Relaxed structures from a DFT study of these cases:
- Ge in place of one Si atom in the top plane of the Si-terminated tetragonal MoSi2(112) surface
- Ge in place of one Si atom 0.5 Å below the Si-terminated tetragonal MoSi2(112) surface
- Ge in place of one Si atom 2.5 Å below the Si-terminated tetragonal MoSi2(112) surface
- Ge in place of one Si atom 4.4 Å below the Si-terminated tetragonal MoSi2(112) surface

They can include metastable forms, forms that only their symmetry keeps from distorting, and reference structures, such as a clean host or a free molecule. Many lattices were held, and may come from another functional. Learned potentials proposed many of the starting structures, and made any amorphous part.

A slab (1 Ge, 20 Mo and 47 Si atoms), relaxed in rev-vdW-DF2 with the first 20 atoms held:
68
Lattice="9.0932 0 0 -4.5466 9.0856 0 0 0 24" pbc="T T F"
Si 2.273 3.452 5.5
Si 6.82 3.452 5.5
Si -2.273 7.995 5.5
Si 2.273 7.995 5.5
Si 0 2.289 6.172
Si 4.546 2.289 6.172
Si 0 6.832 6.172
Si 4.546 6.832 6.172
Mo 2.273 1.168 6.82
Mo 6.82 1.168 6.82
Mo -2.273 5.711 6.82
Mo 2.273 5.711 6.82
Si 0 0.047 7.468
Si 4.546 0.047 7.468
Si 0 4.59 7.468
Si 4.546 4.59 7.468
Si 2.273 3.426 8.141
Si 6.82 3.426 8.141
Si -2.273 7.969 8.141
Si 2.273 7.969 8.141
Mo 0 2.293 8.788
Mo 4.547 2.292 8.789
Mo 0 6.836 8.786
Mo 4.548 6.837 8.786
Si 2.273 1.163 9.405
Si 6.82 1.162 9.404
Si -2.273 5.705 9.403
Si 2.273 5.704 9.404
Si 0 0.008 10.097
Si 4.548 0.008 10.097
Si 0.002 4.55 10.098
Si 4.546 4.55 10.098
Mo 2.273 3.423 10.745
Mo 6.818 3.422 10.739
Mo -2.273 7.969 10.742
Mo 2.272 7.965 10.739
Si 0.004 2.304 11.435
Si 4.542 2.303 11.434
Si 0.002 6.845 11.431
Si 4.548 6.846 11.431
Si 6.82 1.14 12.077
Si 2.272 1.15 12.081
Si -2.275 5.684 12.077
Si 2.275 5.676 12.075
Mo -0.005 0.01 12.706
Mo 4.547 0.01 12.708
Mo 0 4.56 12.702
Mo 4.546 4.558 12.704
Si 6.827 3.399 13.3
Si 2.28 7.94 13.302
Si -2.266 7.95 13.304
Si 2.266 3.408 13.377
Si 0.006 2.296 14.221
Si 4.525 2.294 14.205
Si -0.018 6.824 14.2
Si 4.534 6.827 14.192
Mo 2.27 1.103 14.62
Mo 6.817 1.113 14.63
Mo -2.274 5.65 14.633
Mo 2.274 5.665 14.634
Si 4.497 0.027 15.308
Si 9.043 0.023 15.304
Si -0.013 4.55 15.296
Si 4.514 4.558 15.297
Si 6.695 3.334 15.777
Si -2.481 7.872 15.771
Si 2.058 7.874 15.775
Ge 2.198 3.314 16.091

A slab (1 Ge, 20 Mo and 47 Si atoms), relaxed in rev-vdW-DF2 with the first 20 atoms held:
68
Lattice="9.0932 0 0 -4.5466 9.0856 0 0 0 24" pbc="T T F"
Si 2.273 3.452 5.5
Si 6.82 3.452 5.5
Si -2.273 7.995 5.5
Si 2.273 7.995 5.5
Si 0 2.289 6.172
Si 4.546 2.289 6.172
Si 0 6.832 6.172
Si 4.546 6.832 6.172
Mo 2.273 1.168 6.82
Mo 6.82 1.168 6.82
Mo -2.273 5.711 6.82
Mo 2.273 5.711 6.82
Si 0 0.047 7.468
Si 4.546 0.047 7.468
Si 0 4.59 7.468
Si 4.546 4.59 7.468
Si 2.273 3.426 8.141
Si 6.82 3.426 8.141
Si -2.273 7.969 8.141
Si 2.273 7.969 8.141
Mo 0.001 2.294 8.791
Mo 4.547 2.294 8.791
Mo 0 6.835 8.793
Mo 4.547 6.836 8.791
Si 2.273 1.163 9.402
Si 6.82 1.163 9.402
Si -2.272 5.704 9.403
Si 2.273 5.704 9.403
Si 0.001 0.008 10.096
Si 4.547 0.007 10.097
Si 0 4.552 10.109
Si 4.547 4.551 10.097
Mo 2.272 3.424 10.745
Mo 6.82 3.423 10.746
Mo -2.273 7.966 10.742
Mo 2.272 7.965 10.742
Si 0 2.303 11.428
Si 4.547 2.304 11.427
Si 0.001 6.841 11.432
Si 4.548 6.846 11.428
Si 2.274 1.141 12.074
Si 6.82 1.141 12.076
Si -2.279 5.684 12.082
Si 2.28 5.683 12.079
Mo -0.002 0.019 12.71
Mo 4.545 0.017 12.707
Mo 0 4.557 12.731
Mo 4.547 4.556 12.714
Si 2.248 3.406 13.309
Si 6.848 3.406 13.31
Si -2.265 7.943 13.304
Si 2.275 7.944 13.301
Si -0.007 2.276 14.202
Si 4.536 2.283 14.162
Si -0.014 6.817 14.205
Si 4.534 6.85 14.186
Mo 2.279 1.106 14.631
Mo 6.808 1.1 14.634
Mo -2.294 5.661 14.636
Mo 2.296 5.662 14.633
Si 4.497 0 15.304
Si 9.047 0.021 15.314
Si 4.522 4.601 15.311
Ge -0.025 4.519 15.498
Si 2.347 3.315 15.781
Si 6.555 3.297 15.77
Si -2.483 7.871 15.783
Si 2.079 7.866 15.781

A slab (1 Ge, 20 Mo and 47 Si atoms), relaxed in rev-vdW-DF2 with the first 20 atoms held:
68
Lattice="9.0932 0 0 -4.5466 9.0856 0 0 0 24" pbc="T T F"
Si 2.273 3.452 5.5
Si 6.82 3.452 5.5
Si -2.273 7.995 5.5
Si 2.273 7.995 5.5
Si 0 2.289 6.172
Si 4.546 2.289 6.172
Si 0 6.832 6.172
Si 4.546 6.832 6.172
Mo 2.273 1.168 6.82
Mo 6.82 1.168 6.82
Mo -2.273 5.711 6.82
Mo 2.273 5.711 6.82
Si 0 0.047 7.468
Si 4.546 0.047 7.468
Si 0 4.59 7.468
Si 4.546 4.59 7.468
Si 2.273 3.426 8.141
Si 6.82 3.426 8.141
Si -2.273 7.969 8.141
Si 2.273 7.969 8.141
Mo 0.001 2.294 8.79
Mo 4.547 2.294 8.79
Mo 0.001 6.835 8.792
Mo 4.547 6.836 8.789
Si 2.273 1.163 9.402
Si 6.82 1.163 9.402
Si -2.272 5.705 9.403
Si 2.273 5.705 9.403
Si 0 0.008 10.095
Si 4.547 0.007 10.096
Si 0.001 4.552 10.109
Si 4.547 4.551 10.097
Mo 2.274 3.424 10.745
Mo 6.821 3.424 10.745
Mo -2.273 7.966 10.741
Mo 2.273 7.966 10.741
Si 0 2.304 11.429
Si 4.546 2.305 11.427
Si -0.001 6.842 11.433
Si 4.545 6.848 11.429
Si 2.274 1.142 12.075
Si 6.819 1.142 12.075
Si -2.28 5.684 12.08
Si 2.28 5.685 12.081
Mo 0 0.02 12.708
Mo 4.547 0.017 12.707
Mo -0.001 4.559 12.73
Mo 4.546 4.557 12.712
Si 2.247 3.408 13.31
Si 6.848 3.407 13.31
Si -2.273 7.944 13.303
Si 2.269 7.945 13.305
Si 0.001 2.275 14.205
Si 4.548 2.284 14.165
Si 0.004 6.817 14.208
Si 4.552 6.852 14.19
Mo 2.283 1.105 14.631
Mo 6.811 1.105 14.634
Mo -2.297 5.663 14.633
Mo 2.296 5.664 14.634
Si 0.018 0.008 15.31
Si 4.548 4.6 15.307
Si 0.016 9.076 15.3
Ge 0.004 4.514 15.493
Si 2.46 3.309 15.777
Si 6.649 3.313 15.778
Si -2.205 7.877 15.787
Si 2.351 7.879 15.792

A slab (1 Ge, 20 Mo and 47 Si atoms), relaxed in rev-vdW-DF2 with the first 20 atoms held:
68
Lattice="9.0932 0 0 -4.5466 9.0856 0 0 0 24" pbc="T T F"
Si 2.273 3.452 5.5
Si 6.82 3.452 5.5
Si -2.273 7.995 5.5
Si 2.273 7.995 5.5
Si 0 2.289 6.172
Si 4.546 2.289 6.172
Si 0 6.832 6.172
Si 4.546 6.832 6.172
Mo 2.273 1.168 6.82
Mo 6.82 1.168 6.82
Mo -2.273 5.711 6.82
Mo 2.273 5.711 6.82
Si 0 0.047 7.468
Si 4.546 0.047 7.468
Si 0 4.59 7.468
Si 4.546 4.59 7.468
Si 2.273 3.426 8.141
Si 6.82 3.426 8.141
Si -2.273 7.969 8.141
Si 2.273 7.969 8.141
Mo -0.001 2.295 8.789
Mo 4.548 2.294 8.789
Mo 0.002 6.835 8.79
Mo 4.546 6.835 8.79
Si 2.273 1.163 9.401
Si 6.82 1.162 9.403
Si -2.273 5.706 9.401
Si 2.273 5.707 9.404
Si 0 0.01 10.097
Si 4.547 0.009 10.097
Si 0.001 4.552 10.098
Si 4.545 4.552 10.097
Mo 2.272 3.426 10.745
Mo 6.819 3.424 10.744
Mo -2.275 7.968 10.727
Mo 2.272 7.965 10.742
Si -0.002 2.305 11.433
Si 4.55 2.304 11.433
Si 0.002 6.848 11.434
Si 4.547 6.848 11.433
Si 6.821 1.144 12.079
Si 2.273 1.159 12.074
Si -2.273 5.657 12.071
Si 2.273 5.684 12.082
Mo 4.562 0.028 12.708
Mo 9.075 0.027 12.709
Mo -0.002 4.559 12.719
Mo 4.546 4.559 12.718
Si 2.276 3.403 13.312
Si 6.821 3.396 13.314
Ge -2.269 7.934 13.331
Si 2.272 7.944 13.307
Si -0.015 2.29 14.207
Si 4.534 2.289 14.212
Si 0.003 6.816 14.242
Si 4.518 6.817 14.228
Mo 6.819 1.104 14.647
Mo 2.273 5.648 14.645
Mo 2.271 1.125 14.655
Mo -2.276 5.626 14.664
Si 4.503 0.006 15.313
Si 9.061 0.015 15.31
Si -0.038 4.541 15.326
Si 4.504 4.541 15.323
Si 2.106 3.33 15.799
Si 6.646 3.314 15.803
Si 2.12 7.869 15.795
Si -2.467 7.857 15.862

A slab (1 Ge, 20 Mo and 47 Si atoms), relaxed in rev-vdW-DF2 with the first 20 atoms held:
68
Lattice="9.0932 0 0 -4.5466 9.0856 0 0 0 24" pbc="T T F"
Si 2.273 3.452 5.5
Si 6.82 3.452 5.5
Si -2.273 7.995 5.5
Si 2.273 7.995 5.5
Si 0 2.289 6.172
Si 4.546 2.289 6.172
Si 0 6.832 6.172
Si 4.546 6.832 6.172
Mo 2.273 1.168 6.82
Mo 6.82 1.168 6.82
Mo -2.273 5.711 6.82
Mo 2.273 5.711 6.82
Si 0 0.047 7.468
Si 4.546 0.047 7.468
Si 0 4.59 7.468
Si 4.546 4.59 7.468
Si 2.273 3.426 8.141
Si 6.82 3.426 8.141
Si -2.273 7.969 8.141
Si 2.273 7.969 8.141
Mo -0.001 2.294 8.789
Mo 4.548 2.295 8.789
Mo 0.002 6.835 8.79
Mo 4.546 6.835 8.79
Si 2.274 1.162 9.401
Si 6.82 1.161 9.403
Si -2.273 5.705 9.401
Si 2.273 5.707 9.404
Si 0 0.009 10.098
Si 4.547 0.009 10.098
Si 0.002 4.551 10.098
Si 4.546 4.551 10.098
Mo 2.273 3.425 10.744
Mo 6.82 3.423 10.744
Mo -2.273 7.967 10.727
Mo 2.273 7.964 10.742
Si -0.001 2.303 11.432
Si 4.551 2.304 11.432
Si -0.001 6.846 11.433
Si 4.544 6.846 11.434
Si 6.82 1.143 12.079
Si 2.274 1.157 12.074
Si -2.273 5.656 12.071
Si 2.273 5.682 12.082
Mo 4.565 0.026 12.708
Mo 9.078 0.026 12.707
Mo -0.003 4.557 12.718
Mo 4.545 4.557 12.717
Si 2.28 3.402 13.312
Si 6.827 3.395 13.315
Ge -2.28 7.933 13.33
Si 2.268 7.943 13.307
Si -0.012 2.285 14.21
Si 4.538 2.289 14.208
Si 0.023 6.817 14.235
Si 4.538 6.816 14.239
Mo 6.823 1.103 14.646
Mo 2.27 5.647 14.645
Mo 2.277 1.124 14.654
Mo -2.277 5.625 14.662
Si 0.039 0.003 15.313
Si 4.574 0.008 15.311
Si -0.042 4.542 15.325
Si 4.501 4.541 15.324
Si 2.086 3.328 15.796
Si 6.631 3.313 15.801
Si 2.409 7.869 15.795
Si -2.111 7.86 15.863

A slab (1 Ge, 20 Mo and 47 Si atoms), relaxed in rev-vdW-DF2 with the first 20 atoms held:
68
Lattice="9.0932 0 0 -4.5466 9.0856 0 0 0 24" pbc="T T F"
Si 2.273 3.452 5.5
Si 6.82 3.452 5.5
Si -2.273 7.995 5.5
Si 2.273 7.995 5.5
Si 0 2.289 6.172
Si 4.546 2.289 6.172
Si 0 6.832 6.172
Si 4.546 6.832 6.172
Mo 2.273 1.168 6.82
Mo 6.82 1.168 6.82
Mo -2.273 5.711 6.82
Mo 2.273 5.711 6.82
Si 0 0.047 7.468
Si 4.546 0.047 7.468
Si 0 4.59 7.468
Si 4.546 4.59 7.468
Si 2.273 3.426 8.141
Si 6.82 3.426 8.141
Si -2.273 7.969 8.141
Si 2.273 7.969 8.141
Mo 0 2.296 8.775
Mo 4.547 2.292 8.79
Mo 0 6.838 8.792
Mo 4.547 6.834 8.789
Si 2.273 1.164 9.406
Si 6.821 1.164 9.406
Si -2.275 5.706 9.405
Si 2.276 5.706 9.405
Si 4.547 0.007 10.099
Si 0.001 4.565 10.094
Si 4.547 4.553 10.099
Si 4.547 9.07 10.086
Mo 2.287 3.432 10.743
Mo 6.804 3.432 10.743
Mo -2.274 7.967 10.748
Mo 2.273 7.967 10.748
Si 4.548 2.304 11.435
Si 0.002 6.847 11.44
Si 4.548 6.842 11.441
Ge 0.002 2.287 11.454
Si 2.301 1.128 12.094
Si 6.794 1.129 12.094
Si -2.274 5.682 12.085
Si 2.276 5.682 12.084
Mo 4.546 0.009 12.724
Mo 0 4.578 12.729
Mo 4.546 4.556 12.721
Mo 4.545 9.072 12.735
Si 2.272 3.403 13.312
Si 6.827 3.403 13.312
Si -2.275 7.938 13.315
Si 2.284 7.939 13.313
Si 4.534 2.293 14.215
Si -0.016 6.83 14.206
Si 4.533 6.827 14.209
Si -0.012 2.298 14.285
Mo 2.273 1.107 14.648
Mo 6.819 1.106 14.649
Mo -2.273 5.647 14.651
Mo 2.272 5.647 14.651
Si 4.499 0.014 15.325
Si 9.047 0.001 15.332
Si -0.036 4.56 15.332
Si 4.508 4.556 15.32
Si 2.126 3.325 15.803
Si 6.634 3.32 15.799
Si -2.467 7.863 15.799
Si 2.061 7.861 15.794
